Relaxed structures from a DFT study of interstitial N at the (211) twin boundary in C11b WSi2

They can include metastable forms and reference structures, such as a clean host or a free molecule. Learned potentials proposed many of the starting structures, and made any amorphous part.

A periodic cell (NSi108W54), relaxed in r2SCAN with the first 27 atoms held:
163
Lattice="9.3358 3.9674 0 -2.8725 7.9348 0 0 0 25.8618" pbc="T T T"
W 0.801 2.884 0
Si 3.208 4.11 0
Si 0.976 5.38 0
Si 8.158 5.38 0
W 2.955 6.852 0
Si -1.82 8.077 0
Si 5.362 8.077 0
Si 3.13 9.347 0
W 5.109 10.819 0
Si 2.856 1.69 1.214
Si 5.011 5.657 1.214
Si 7.165 9.625 1.214
W 5.042 3.079 1.57
W 0.015 7.047 1.57
W 7.197 7.046 1.57
Si 0.013 4.447 1.991
Si 7.195 4.447 1.991
Si 2.168 8.414 1.991
Si 0.013 4.447 23.871
Si 7.195 4.447 23.871
Si 2.168 8.414 23.871
W 5.042 3.079 24.292
W 0.015 7.047 24.292
W 7.197 7.046 24.292
Si 2.856 1.69 24.648
Si 5.011 5.657 24.648
Si 7.165 9.625 24.648
Si 0.035 1.905 2.438
Si 2.19 5.871 2.439
Si 4.343 9.838 2.439
W 4.296 7.28 2.95
W 6.451 11.248 2.949
W 2.143 3.313 2.95
Si 4.284 4.709 3.419
Si -0.743 8.677 3.416
Si 6.438 8.676 3.416
Si 4.313 2.174 3.855
Si -0.713 6.141 3.854
Si 6.468 6.14 3.855
W -0.719 3.568 4.333
W 6.462 3.567 4.333
W 1.434 7.536 4.332
Si 1.429 4.984 4.831
Si 8.611 4.984 4.825
Si 3.583 8.949 4.831
Si 1.441 2.441 5.258
Si 3.596 6.406 5.258
Si 5.751 10.374 5.252
W 3.59 3.839 5.755
W -1.438 7.803 5.752
W 5.747 7.8 5.751
Si -1.441 5.235 6.217
Si 5.738 5.232 6.22
Si 0.711 9.204 6.216
Si 5.742 2.697 6.683
Si 0.72 6.664 6.679
Si 7.899 6.665 6.684
W 0.711 4.097 7.149
W 7.896 4.097 7.142
W 2.863 8.063 7.15
Si 0.706 1.525 7.645
Si 5.023 9.458 7.629
Si 2.859 5.495 7.659
Si 2.869 2.953 8.078
Si -2.154 6.916 8.071
Si 5.03 6.901 8.07
W -0.009 8.331 8.547
W 5.024 4.359 8.577
W 7.182 8.328 8.568
Si -0.005 5.767 9.046
Si 2.137 9.729 9.037
Si 7.167 5.749 9.057
Si 0.015 3.228 9.489
Si 7.199 3.209 9.451
Si 2.176 7.205 9.517
W 4.338 8.588 9.902
W -0.003 0.652 9.962
W 2.159 4.627 9.962
Si 2.103 2.067 10.444
Si 4.258 6.043 10.496
Si 6.431 9.999 10.462
Si 4.293 3.475 10.928
Si -0.75 7.47 10.896
Si 6.464 7.462 10.891
W 6.452 4.79 11.348
W -0.732 4.865 11.337
W 1.303 8.848 11.327
Si -0.712 2.278 11.707
Si 1.436 6.279 11.697
Si 3.693 10.127 11.688
W 1.323 1.103 12.935
Si 3.221 2.646 12.938
Si 8.316 3.799 12.889
Si 1.081 3.879 12.899
Si -1.622 6.549 12.93
Si 5.625 6.493 12.877
W 5.808 9.009 12.944
N 2.675 9.09 12.9
W 3.525 5.124 12.957
Si 3.596 7.673 13.543
Si -0.686 2.274 14.135
Si 1.442 6.279 14.134
Si 3.705 10.241 14.142
W 6.451 4.826 14.507
W -0.711 4.871 14.514
W 1.352 8.852 14.545
Si 4.295 3.485 14.932
Si 6.506 7.44 14.933
Si -0.733 7.479 14.952
Si 2.108 2.068 15.411
Si 4.302 5.998 15.436
Si 6.446 9.998 15.386
W 0.003 0.655 15.902
W 2.172 4.64 15.905
W 4.313 8.566 15.868
Si 0.023 3.232 16.361
Si 7.207 3.22 16.401
Si 2.145 7.192 16.393
Si -0.008 5.768 16.811
Si 7.18 5.756 16.804
Si 2.141 9.731 16.827
W 5.039 4.354 17.291
W -0.01 8.335 17.317
W 7.171 8.334 17.28
Si 2.869 2.955 17.782
Si -2.15 6.92 17.785
Si 5.036 6.914 17.787
Si 0.705 1.529 18.216
Si 2.864 5.491 18.215
Si 5.033 9.459 18.246
W 0.708 4.1 18.707
W 7.897 4.096 18.709
W 2.877 8.068 18.705
Si 5.745 2.697 19.185
Si 0.719 6.666 19.184
Si 7.902 6.667 19.177
Si -1.439 5.237 19.642
Si 5.742 5.234 19.644
Si 0.713 9.205 19.648
W 3.592 3.84 20.104
W -1.437 7.805 20.106
W 5.748 7.802 20.105
Si 1.441 2.443 20.603
Si 3.598 6.407 20.608
Si 5.753 10.377 20.609
Si 1.43 4.984 21.033
Si 8.613 4.984 21.036
Si 3.585 8.95 21.038
W -0.72 3.57 21.526
W 6.463 3.569 21.527
W 1.436 7.537 21.526
Si 4.314 2.175 22.009
Si -0.713 6.142 22.009
Si 6.47 6.141 22.01
Si 4.284 4.709 22.445
Si -0.743 8.677 22.445
Si 6.439 8.676 22.446
W 2.143 3.313 22.908
W 4.298 7.28 22.91
W 6.452 11.248 22.91
Si 0.036 1.906 23.424
Si 2.19 5.872 23.425
Si 4.345 9.839 23.427

A periodic cell (NSi108W54), relaxed in r2SCAN with the first 27 atoms held:
163
Lattice="9.3358 3.9674 0 -2.8725 7.9348 0 0 0 25.8618" pbc="T T T"
W 0.801 2.884 0
Si 3.208 4.11 0
Si 0.976 5.38 0
Si 8.158 5.38 0
W 2.955 6.852 0
Si -1.82 8.077 0
Si 5.362 8.077 0
Si 3.13 9.347 0
W 5.109 10.819 0
Si 2.856 1.69 1.214
Si 5.011 5.657 1.214
Si 7.165 9.625 1.214
W 5.042 3.079 1.57
W 0.015 7.047 1.57
W 7.197 7.046 1.57
Si 0.013 4.447 1.991
Si 7.195 4.447 1.991
Si 2.168 8.414 1.991
Si 0.013 4.447 23.871
Si 7.195 4.447 23.871
Si 2.168 8.414 23.871
W 5.042 3.079 24.292
W 0.015 7.047 24.292
W 7.197 7.046 24.292
Si 2.856 1.69 24.648
Si 5.011 5.657 24.648
Si 7.165 9.625 24.648
Si 0.036 1.904 2.438
Si 2.191 5.872 2.438
Si 4.344 9.839 2.439
W 2.144 3.314 2.951
W 4.297 7.28 2.952
W 6.452 11.248 2.951
Si 4.285 4.709 3.419
Si -0.742 8.677 3.416
Si 6.438 8.676 3.417
Si 4.315 2.174 3.856
Si -0.712 6.141 3.854
Si 6.468 6.141 3.856
W -0.718 3.568 4.332
W 6.462 3.568 4.335
W 1.436 7.536 4.333
Si 1.432 4.984 4.827
Si 8.612 4.983 4.829
Si 3.585 8.951 4.831
Si 1.444 2.44 5.254
Si 3.597 6.407 5.259
Si 5.75 10.375 5.257
W 3.594 3.836 5.76
W -1.434 7.805 5.753
W 5.744 7.802 5.754
Si -1.442 5.235 6.217
Si 5.74 5.234 6.224
Si 0.716 9.203 6.222
Si 5.747 2.698 6.688
Si 0.723 6.667 6.678
Si 7.902 6.666 6.679
W 0.718 4.099 7.141
W 7.893 4.098 7.148
W 2.868 8.062 7.152
Si 0.717 1.526 7.643
Si 5.018 9.459 7.646
Si 2.863 5.489 7.652
Si 2.876 2.946 8.081
Si -2.15 6.919 8.067
Si 5.028 6.913 8.078
W 5.021 4.361 8.586
W 0.004 8.334 8.566
W 7.174 8.327 8.555
Si -0.007 5.767 9.024
Si 7.163 5.758 9.039
Si 2.148 9.722 9.056
Si 0.033 3.233 9.469
Si 7.201 3.222 9.495
Si 2.176 7.186 9.491
W 0.006 0.648 9.932
W 2.155 4.606 9.97
W 4.317 8.585 9.952
Si 6.42 10.005 10.432
Si 2.125 2.033 10.489
Si 4.266 6.013 10.485
Si 4.29 3.474 10.932
Si -0.728 7.444 10.92
Si 6.408 7.471 10.933
W -0.794 4.91 11.269
W 1.445 8.813 11.349
W 6.462 4.842 11.362
Si -0.846 2.342 11.531
Si 1.419 6.266 11.687
Si 3.619 10.202 11.704
W 1.531 0.925 12.931
N 0.195 2.456 12.931
Si 3.333 2.539 12.931
Si 8.323 3.771 12.931
Si 0.991 4.071 12.93
W 3.447 5.035 12.931
Si -1.693 6.477 12.931
Si 5.457 6.498 12.931
Si 3.247 7.789 12.93
W 5.638 8.999 12.931
Si 1.419 6.266 14.175
Si 3.62 10.203 14.158
Si -0.845 2.341 14.331
W 6.463 4.842 14.5
W 1.445 8.813 14.513
W -0.793 4.91 14.593
Si 4.29 3.474 14.93
Si -0.728 7.445 14.941
Si 6.408 7.471 14.929
Si 2.125 2.034 15.373
Si 4.266 6.013 15.377
Si 6.421 10.005 15.43
W 0.007 0.648 15.931
W 2.155 4.607 15.892
W 4.317 8.585 15.909
Si 0.034 3.233 16.394
Si 7.202 3.222 16.367
Si 2.176 7.186 16.371
Si -0.006 5.767 16.838
Si 7.164 5.758 16.823
Si 2.148 9.723 16.806
W 5.021 4.362 17.275
W 0.005 8.334 17.295
W 7.175 8.327 17.307
Si 2.877 2.947 17.781
Si -2.149 6.919 17.795
Si 5.028 6.914 17.784
Si 0.717 1.527 18.219
Si 2.864 5.489 18.209
Si 5.018 9.46 18.216
W 0.718 4.099 18.721
W 7.893 4.099 18.714
W 2.869 8.063 18.71
Si 5.747 2.699 19.174
Si 0.723 6.667 19.184
Si 7.902 6.666 19.183
Si -1.442 5.235 19.645
Si 5.74 5.234 19.638
Si 0.716 9.203 19.64
W 3.595 3.837 20.102
W -1.434 7.805 20.109
W 5.745 7.802 20.108
Si 1.445 2.44 20.608
Si 3.597 6.407 20.602
Si 5.751 10.375 20.604
Si 1.433 4.984 21.035
Si 8.612 4.984 21.033
Si 3.585 8.951 21.031
W -0.718 3.569 21.53
W 6.463 3.568 21.527
W 1.437 7.537 21.529
Si 4.315 2.174 22.006
Si -0.712 6.141 22.008
Si 6.468 6.141 22.006
Si 4.285 4.709 22.443
Si -0.741 8.677 22.445
Si 6.439 8.677 22.444
W 2.145 3.314 22.911
W 4.298 7.28 22.91
W 6.453 11.248 22.911
Si 0.036 1.904 23.424
Si 2.191 5.872 23.424
Si 4.344 9.84 23.423

A periodic cell (NSi108W54), relaxed in r2SCAN with the first 27 atoms held:
163
Lattice="9.3358 3.9674 0 -2.8725 7.9348 0 0 0 25.8618" pbc="T T T"
W 0.801 2.884 0
Si 3.208 4.11 0
Si 0.976 5.38 0
Si 8.158 5.38 0
W 2.955 6.852 0
Si -1.82 8.077 0
Si 5.362 8.077 0
Si 3.13 9.347 0
W 5.109 10.819 0
Si 2.856 1.69 1.214
Si 5.011 5.657 1.214
Si 7.165 9.625 1.214
W 5.042 3.079 1.57
W 0.015 7.047 1.57
W 7.197 7.046 1.57
Si 0.013 4.447 1.991
Si 7.195 4.447 1.991
Si 2.168 8.414 1.991
Si 0.013 4.447 23.871
Si 7.195 4.447 23.871
Si 2.168 8.414 23.871
W 5.042 3.079 24.292
W 0.015 7.047 24.292
W 7.197 7.046 24.292
Si 2.856 1.69 24.648
Si 5.011 5.657 24.648
Si 7.165 9.625 24.648
Si 0.036 1.911 2.441
Si 2.19 5.878 2.442
Si 4.345 9.845 2.441
W 2.145 3.321 2.952
W 4.3 7.288 2.951
W 6.454 11.256 2.951
Si 4.285 4.719 3.419
Si -0.741 8.687 3.42
Si 6.441 8.686 3.418
Si 4.316 2.186 3.858
Si -0.71 6.153 3.857
Si 6.471 6.152 3.857
W -0.717 3.583 4.337
W 6.465 3.582 4.334
W 1.436 7.55 4.337
Si 1.431 5.001 4.834
Si 8.614 4.999 4.83
Si 3.587 8.966 4.833
Si 1.445 2.46 5.262
Si 3.599 6.426 5.258
Si 5.755 10.392 5.259
W 3.594 3.859 5.758
W -1.433 7.825 5.76
W 5.751 7.823 5.758
Si -1.438 5.258 6.224
Si 5.745 5.258 6.221
Si 0.714 9.228 6.224
Si 5.75 2.724 6.681
Si 0.722 6.694 6.689
Si 7.904 6.688 6.686
W 0.713 4.127 7.156
W 7.9 4.12 7.15
W 2.868 8.091 7.153
Si 5.027 9.483 7.647
Si 0.708 1.552 7.65
Si 2.865 5.526 7.655
Si 2.872 2.992 8.087
Si -2.145 6.945 8.084
Si 5.032 6.939 8.078
W 5.031 4.401 8.567
W -0.003 8.374 8.574
W 7.19 8.357 8.582
Si 2.157 9.777 9.02
Si -0.007 5.799 9.056
Si 7.181 5.779 9.05
Si 7.207 3.233 9.487
Si 0.017 3.257 9.491
Si 2.165 7.232 9.505
W 4.326 8.615 9.933
W 0.009 0.677 9.965
W 2.156 4.667 9.972
Si 2.079 2.109 10.462
Si 4.285 6.058 10.479
Si 6.427 10.02 10.474
Si 4.282 3.52 10.917
Si -0.719 7.476 10.931
Si 6.459 7.482 10.908
W 6.464 4.839 11.331
W 1.357 8.927 11.279
W -0.709 4.889 11.36
Si -0.712 2.293 11.71
Si 3.578 10.193 11.708
Si 1.49 6.277 11.759
N 2.072 7.74 12.734
W 1.31 1.071 12.936
Si 3.246 2.584 12.939
Si 1.089 3.813 12.904
Si 8.268 3.796 12.907
Si -1.714 6.517 12.931
Si 5.588 6.455 12.873
W 5.668 8.986 12.942
W 3.529 4.996 13.025
Si 3.627 7.603 13.531
Si -0.711 2.239 14.138
Si 3.554 10.213 14.098
Si 1.411 6.083 14.207
W -0.742 4.816 14.509
W 6.433 4.819 14.518
W 1.358 8.797 14.505
Si -0.747 7.417 14.922
Si 6.462 7.399 14.938
Si 4.286 3.436 14.964
Si 2.099 2.028 15.388
Si 4.279 5.952 15.43
Si 6.418 9.965 15.376
W 4.283 8.529 15.84
W -0.004 0.619 15.901
W 2.168 4.561 15.956
Si 0.007 3.183 16.367
Si 7.194 3.184 16.353
Si 2.15 7.139 16.384
Si -0.023 5.719 16.81
Si 7.169 5.722 16.808
Si 2.142 9.691 16.813
W 5.035 4.318 17.3
W 0.002 8.296 17.273
W 7.16 8.303 17.275
Si 2.87 2.913 17.793
Si -2.156 6.891 17.773
Si 5.025 6.889 17.781
Si 0.703 1.495 18.208
Si 2.864 5.461 18.229
Si 5.022 9.431 18.23
W 0.7 4.069 18.711
W 7.891 4.067 18.7
W 2.873 8.041 18.702
Si 5.742 2.673 19.178
Si 0.715 6.641 19.176
Si 7.896 6.642 19.175
Si -1.444 5.213 19.637
Si 5.739 5.212 19.642
Si 0.712 9.176 19.64
W 3.589 3.816 20.106
W -1.436 7.785 20.096
W 5.744 7.783 20.1
Si 1.438 2.422 20.602
Si 3.596 6.389 20.608
Si 5.749 10.358 20.602
Si 1.426 4.966 21.031
Si 8.608 4.967 21.027
Si 3.583 8.934 21.032
W -0.723 3.554 21.526
W 6.46 3.554 21.526
W 1.434 7.522 21.523
Si 4.312 2.161 22.008
Si -0.714 6.129 22.006
Si 6.468 6.129 22.009
Si 4.282 4.699 22.444
Si -0.744 8.666 22.441
Si 6.438 8.666 22.442
W 2.14 3.304 22.906
W 4.296 7.272 22.908
W 6.45 11.239 22.904
Si 0.034 1.898 23.422
Si 2.189 5.865 23.424
Si 4.344 9.833 23.424

A periodic cell (NSi108W54), relaxed in r2SCAN with the first 27 atoms held:
163
Lattice="9.3358 3.9674 0 -2.8725 7.9348 0 0 0 25.8618" pbc="T T T"
W 0.801 2.884 0
Si 3.208 4.11 0
Si 0.976 5.38 0
Si 8.158 5.38 0
W 2.955 6.852 0
Si -1.82 8.077 0
Si 5.362 8.077 0
Si 3.13 9.347 0
W 5.109 10.819 0
Si 2.856 1.69 1.214
Si 5.011 5.657 1.214
Si 7.165 9.625 1.214
W 5.042 3.079 1.57
W 0.015 7.047 1.57
W 7.197 7.046 1.57
Si 0.013 4.447 1.991
Si 7.195 4.447 1.991
Si 2.168 8.414 1.991
Si 0.013 4.447 23.871
Si 7.195 4.447 23.871
Si 2.168 8.414 23.871
W 5.042 3.079 24.292
W 0.015 7.047 24.292
W 7.197 7.046 24.292
Si 2.856 1.69 24.648
Si 5.011 5.657 24.648
Si 7.165 9.625 24.648
Si 0.03 1.9 2.441
Si 2.185 5.867 2.441
Si 4.339 9.835 2.439
W 2.135 3.306 2.954
W 4.288 7.273 2.953
W 6.443 11.242 2.952
Si 4.275 4.702 3.419
Si -0.753 8.67 3.418
Si 6.43 8.669 3.417
Si 4.304 2.166 3.854
Si -0.725 6.133 3.853
Si 6.458 6.132 3.852
W -0.732 3.559 4.335
W 6.448 3.558 4.334
W 1.425 7.528 4.339
Si 1.414 4.972 4.83
Si 8.594 4.974 4.833
Si 3.57 8.941 4.828
Si 1.425 2.427 5.257
Si 3.582 6.395 5.256
Si 5.735 10.364 5.253
W 3.573 3.825 5.759
W -1.456 7.789 5.756
W 5.73 7.788 5.754
Si -1.462 5.22 6.219
Si 5.721 5.221 6.223
Si 0.691 9.189 6.216
Si 5.722 2.684 6.684
Si 0.693 6.646 6.676
Si 7.874 6.65 6.687
W 0.68 4.082 7.15
W 7.867 4.082 7.148
W 2.853 8.052 7.16
Si 0.676 1.509 7.647
Si 2.843 5.469 7.646
Si 5.005 9.454 7.606
Si 2.845 2.929 8.077
Si -2.184 6.896 8.076
Si 5.006 6.892 8.085
W -0.032 8.311 8.55
W 5.005 4.341 8.581
W 7.126 8.313 8.59
Si -0.042 5.734 9.041
Si 2.098 9.711 9.036
Si 7.137 5.731 9.07
Si -0.012 3.198 9.489
Si 7.156 3.178 9.491
Si 2.106 7.126 9.454
W -0.032 0.626 9.942
W 2.131 4.579 9.943
W 4.258 8.521 9.94
Si 2.061 2.064 10.453
Si 4.241 5.981 10.496
Si 6.4 9.975 10.495
Si 4.293 3.439 10.921
Si -0.786 7.425 10.889
Si 6.443 7.432 10.944
W -0.752 4.827 11.335
W 1.253 8.756 11.304
W 6.446 4.792 11.383
Si -0.703 2.242 11.712
Si 1.396 6.212 11.685
N 3.247 8.635 11.797
Si 3.905 10.279 11.832
W 1.365 1.105 12.94
Si 3.381 2.566 12.934
Si 1.139 3.835 12.894
Si -1.579 6.545 12.931
Si 5.556 6.521 12.929
W 3.529 5.078 12.957
W 5.858 9.037 13.035
Si 8.393 3.842 13.119
Si 3.457 7.787 13.367
Si -0.649 2.318 14.148
Si 1.493 6.299 14.105
Si 3.596 10.262 14.195
W -0.678 4.884 14.513
W 6.476 4.878 14.537
W 1.435 8.853 14.543
Si 4.309 3.519 14.941
Si -0.69 7.478 14.946
Si 6.524 7.455 14.958
Si 2.131 2.094 15.384
Si 4.315 6.039 15.412
Si 6.463 10.015 15.395
W 0.033 0.669 15.894
W 2.197 4.654 15.902
W 4.339 8.591 15.885
Si 7.233 3.24 16.39
Si 0.055 3.25 16.367
Si 2.188 7.205 16.383
Si 0.025 5.782 16.807
Si 7.209 5.777 16.818
Si 2.173 9.754 16.825
W 5.061 4.383 17.301
W 0.022 8.358 17.285
W 7.211 8.353 17.288
Si 2.899 2.975 17.773
Si -2.124 6.937 17.782
Si 5.057 6.937 17.783
Si 0.733 1.544 18.215
Si 2.89 5.509 18.214
Si 5.05 9.472 18.229
W 0.734 4.115 18.707
W 7.922 4.111 18.713
W 2.894 8.083 18.708
Si 5.767 2.714 19.181
Si 0.74 6.682 19.176
Si 7.924 6.681 19.18
Si 5.761 5.25 19.644
Si -1.418 5.25 19.642
Si 0.731 9.218 19.64
W 3.609 3.85 20.104
W -1.416 7.818 20.103
W 5.767 7.816 20.105
Si 1.458 2.453 20.602
Si 3.613 6.419 20.605
Si 5.769 10.387 20.606
Si 1.445 4.994 21.031
Si 8.627 4.994 21.035
Si 3.599 8.96 21.034
W -0.706 3.578 21.528
W 6.475 3.577 21.528
W 1.448 7.546 21.526
Si 4.324 2.181 22.006
Si -0.701 6.149 22.006
Si 6.48 6.148 22.008
Si 4.293 4.715 22.443
Si -0.734 8.684 22.443
Si 6.448 8.683 22.444
W 2.151 3.319 22.911
W 4.306 7.286 22.911
W 6.46 11.254 22.911
Si 0.042 1.909 23.424
Si 2.195 5.877 23.423
Si 4.35 9.843 23.425

A periodic cell (NSi108W54), relaxed in r2SCAN with the first 27 atoms held:
163
Lattice="9.3358 3.9674 0 -2.8725 7.9348 0 0 0 25.8618" pbc="T T T"
W 0.801 2.884 0
Si 3.208 4.11 0
Si 0.976 5.38 0
Si 8.158 5.38 0
W 2.955 6.852 0
Si -1.82 8.077 0
Si 5.362 8.077 0
Si 3.13 9.347 0
W 5.109 10.819 0
Si 2.856 1.69 1.214
Si 5.011 5.657 1.214
Si 7.165 9.625 1.214
W 5.042 3.079 1.57
W 0.015 7.047 1.57
W 7.197 7.046 1.57
Si 0.013 4.447 1.991
Si 7.195 4.447 1.991
Si 2.168 8.414 1.991
Si 0.013 4.447 23.871
Si 7.195 4.447 23.871
Si 2.168 8.414 23.871
W 5.042 3.079 24.292
W 0.015 7.047 24.292
W 7.197 7.046 24.292
Si 2.856 1.69 24.648
Si 5.011 5.657 24.648
Si 7.165 9.625 24.648
Si 0.034 1.904 2.441
Si 2.19 5.871 2.44
Si 4.344 9.84 2.44
W 2.142 3.312 2.953
W 4.298 7.28 2.955
W 6.451 11.247 2.955
Si 4.285 4.708 3.419
Si -0.744 8.675 3.419
Si 6.439 8.676 3.42
Si 4.315 2.173 3.855
Si -0.713 6.14 3.857
Si 6.469 6.141 3.858
W -0.72 3.567 4.338
W 6.462 3.568 4.338
W 1.436 7.535 4.336
Si 1.43 4.981 4.832
Si 8.61 4.983 4.836
Si 3.586 8.951 4.831
Si 1.442 2.438 5.258
Si 3.597 6.407 5.259
Si 5.75 10.374 5.264
W 3.592 3.835 5.758
W -1.436 7.802 5.759
W 5.748 7.804 5.767
Si -1.441 5.233 6.225
Si 5.741 5.234 6.227
Si 0.715 9.203 6.216
Si 5.747 2.698 6.689
Si 0.719 6.663 6.68
Si 7.901 6.666 6.694
W 0.712 4.095 7.154
W 7.892 4.095 7.158
W 2.87 8.063 7.151
Si 0.705 1.524 7.649
Si 2.87 5.489 7.646
Si 5.016 9.458 7.661
Si 2.875 2.947 8.08
Si -2.158 6.913 8.081
Si 5.029 6.918 8.087
W 5.024 4.36 8.579
W 0 8.332 8.563
W 7.184 8.338 8.59
Si 0.006 5.754 9.04
Si 7.161 5.757 9.065
Si 2.148 9.726 9.055
Si 0.02 3.212 9.497
Si 7.2 3.222 9.507
Si 2.171 7.19 9.462
W 0 0.649 9.953
W 2.163 4.616 9.95
W 4.311 8.58 9.974
Si 2.114 2.062 10.474
Si 4.269 6.021 10.474
Si 6.417 9.987 10.501
Si -0.768 7.485 10.843
Si 4.292 3.48 10.928
Si 6.456 7.456 10.95
W -0.708 4.792 11.348
W 1.417 8.808 11.332
W 6.426 4.852 11.359
Si -0.714 2.255 11.72
Si 1.524 6.261 11.695
Si 3.596 10.209 11.712
W 1.367 1.066 12.931
Si 3.365 2.52 12.931
Si 1.123 3.659 12.93
Si 8.276 3.815 12.93
W 3.489 5.029 12.93
N 0.175 5.989 12.931
Si 5.464 6.527 12.931
Si -1.614 6.551 12.931
Si 3.252 7.803 12.931
W 5.636 9.039 12.931
Si -0.714 2.254 14.141
Si 3.596 10.209 14.149
Si 1.524 6.261 14.166
W -0.708 4.791 14.513
W 6.426 4.851 14.502
W 1.417 8.808 14.529
Si 4.291 3.481 14.933
Si 6.456 7.456 14.912
Si -0.768 7.485 15.019
Si 2.114 2.062 15.388
Si 4.269 6.021 15.389
Si 6.417 9.987 15.36
W 0 0.649 15.909
W 2.163 4.616 15.912
W 4.311 8.58 15.888
Si 0.019 3.212 16.365
Si 7.2 3.222 16.355
Si 2.171 7.19 16.4
Si 0.006 5.754 16.822
Si 7.161 5.757 16.797
Si 2.148 9.726 16.807
W 5.024 4.359 17.282
W -0.001 8.332 17.299
W 7.184 8.338 17.271
Si 2.875 2.947 17.782
Si -2.158 6.913 17.781
Si 5.029 6.918 17.774
Si 0.705 1.523 18.213
Si 2.871 5.489 18.216
Si 5.016 9.457 18.201
W 0.712 4.094 18.708
W 7.892 4.095 18.704
W 2.871 8.063 18.711
Si 5.747 2.698 19.173
Si 0.719 6.663 19.181
Si 7.901 6.666 19.168
Si -1.441 5.233 19.637
Si 5.741 5.234 19.634
Si 0.715 9.203 19.645
W 3.592 3.835 20.104
W -1.436 7.802 20.102
W 5.748 7.804 20.094
Si 1.442 2.439 20.603
Si 3.597 6.407 20.602
Si 5.75 10.374 20.598
Si 1.43 4.981 21.03
Si 8.609 4.982 21.026
Si 3.586 8.951 21.031
W -0.72 3.567 21.524
W 6.462 3.568 21.525
W 1.436 7.535 21.526
Si 4.315 2.173 22.006
Si -0.713 6.14 22.005
Si 6.469 6.141 22.004
Si 4.285 4.708 22.442
Si -0.743 8.675 22.443
Si 6.439 8.676 22.441
W 2.143 3.312 22.909
W 4.299 7.28 22.907
W 6.451 11.247 22.906
Si 0.035 1.904 23.42
Si 2.19 5.871 23.422
Si 4.345 9.84 23.421

A periodic cell (NSi108W54), relaxed in r2SCAN with the first 27 atoms held:
163
Lattice="9.3358 3.9674 0 -2.8725 7.9348 0 0 0 25.8618" pbc="T T T"
W 0.801 2.884 0
Si 3.208 4.11 0
Si 0.976 5.38 0
Si 8.158 5.38 0
W 2.955 6.852 0
Si -1.82 8.077 0
Si 5.362 8.077 0
Si 3.13 9.347 0
W 5.109 10.819 0
Si 2.856 1.69 1.214
Si 5.011 5.657 1.214
Si 7.165 9.625 1.214
W 5.042 3.079 1.57
W 0.015 7.047 1.57
W 7.197 7.046 1.57
Si 0.013 4.447 1.991
Si 7.195 4.447 1.991
Si 2.168 8.414 1.991
Si 0.013 4.447 23.871
Si 7.195 4.447 23.871
Si 2.168 8.414 23.871
W 5.042 3.079 24.292
W 0.015 7.047 24.292
W 7.197 7.046 24.292
Si 2.856 1.69 24.648
Si 5.011 5.657 24.648
Si 7.165 9.625 24.648
Si 0.032 1.905 2.441
Si 2.187 5.872 2.44
Si 4.343 9.84 2.437
W 2.139 3.312 2.958
W 4.294 7.279 2.955
W 6.447 11.247 2.958
Si 4.28 4.708 3.418
Si -0.748 8.676 3.42
Si 6.435 8.675 3.42
Si 4.309 2.173 3.854
Si -0.718 6.141 3.856
Si 6.464 6.14 3.854
W -0.727 3.57 4.342
W 6.455 3.57 4.34
W 1.43 7.536 4.343
Si 1.422 4.981 4.83
Si 8.604 4.984 4.833
Si 3.579 8.951 4.822
Si 1.433 2.441 5.263
Si 3.592 6.407 5.255
Si 5.744 10.377 5.261
W 3.583 3.837 5.764
W -1.444 7.805 5.766
W 5.737 7.802 5.769
Si -1.453 5.235 6.226
Si 5.734 5.236 6.228
Si 0.703 9.203 6.222
Si 5.737 2.701 6.684
Si 0.704 6.663 6.679
Si 7.889 6.668 6.692
W 0.699 4.1 7.165
W 7.883 4.095 7.167
W 2.872 8.072 7.155
Si 2.868 5.48 7.638
Si 5.016 9.463 7.62
Si 0.694 1.529 7.653
Si 2.866 2.951 8.086
Si -2.16 6.92 8.09
Si 5.015 6.924 8.104
W 5.028 4.348 8.584
W -0.017 8.341 8.582
W 7.139 8.337 8.588
Si 2.134 9.731 9.05
Si -0.038 5.753 9.068
Si 7.174 5.763 9.066
Si 2.102 7.157 9.376
Si 0.013 3.228 9.507
Si 7.204 3.216 9.5
W 0.007 0.649 9.955
W 2.167 4.64 9.963
W 4.235 8.537 10.094
Si 2.07 2.076 10.474
Si 4.293 5.981 10.478
Si 6.426 9.993 10.495
Si 4.305 3.481 10.946
Si -0.699 7.45 10.939
Si 6.48 7.465 10.957
W -0.736 4.841 11.348
W 6.472 4.862 11.348
W 1.444 8.833 11.34
Si -0.686 2.276 11.723
Si 1.585 6.289 11.711
N 3.093 7.711 11.786
Si 3.659 10.316 11.762
W 1.369 1.087 12.925
Si 3.355 2.547 12.944
Si 1.125 3.826 12.928
Si -1.653 6.529 12.927
Si 5.563 6.504 12.927
Si 8.319 3.826 12.976
W 3.55 5.007 12.981
W 5.723 9.045 12.957
Si 3.497 7.712 13.498
Si -0.684 2.284 14.133
Si 1.441 6.25 14.106
Si 3.565 10.227 14.117
W -0.707 4.862 14.505
W 6.456 4.85 14.517
W 1.413 8.826 14.544
Si 4.299 3.482 14.946
Si -0.717 7.455 14.931
Si 6.499 7.45 14.942
Si 2.114 2.069 15.392
Si 4.3 6.008 15.409
Si 6.447 10.001 15.373
W 0.016 0.655 15.89
W 2.174 4.631 15.896
W 4.321 8.573 15.859
Si 0.032 3.228 16.358
Si 7.213 3.219 16.36
Si 2.163 7.177 16.384
Si 0 5.762 16.801
Si 7.189 5.757 16.804
Si 2.155 9.729 16.813
W 5.045 4.358 17.292
W 0.004 8.334 17.284
W 7.186 8.335 17.279
Si 2.884 2.954 17.772
Si -2.141 6.921 17.773
Si 5.04 6.92 17.777
Si 0.717 1.527 18.207
Si 2.875 5.489 18.21
Si 5.035 9.459 18.224
W 0.719 4.099 18.701
W 7.905 4.095 18.7
W 2.883 8.067 18.701
Si 5.754 2.7 19.174
Si 0.726 6.666 19.173
Si 7.909 6.667 19.172
Si -1.432 5.237 19.635
Si 5.748 5.235 19.637
Si 0.719 9.204 19.634
W 3.598 3.837 20.101
W -1.429 7.805 20.099
W 5.755 7.804 20.099
Si 1.447 2.441 20.598
Si 3.604 6.408 20.601
Si 5.758 10.377 20.6
Si 1.435 4.983 21.027
Si 8.617 4.984 21.027
Si 3.589 8.95 21.03
W -0.715 3.569 21.523
W 6.467 3.569 21.524
W 1.44 7.537 21.522
Si 4.317 2.174 22.004
Si -0.709 6.142 22.004
Si 6.473 6.141 22.005
Si 4.287 4.709 22.441
Si -0.74 8.677 22.44
Si 6.442 8.677 22.441
W 2.145 3.313 22.907
W 4.3 7.28 22.908
W 6.454 11.248 22.907
Si 0.037 1.905 23.419
Si 2.191 5.872 23.42
Si 4.346 9.84 23.421
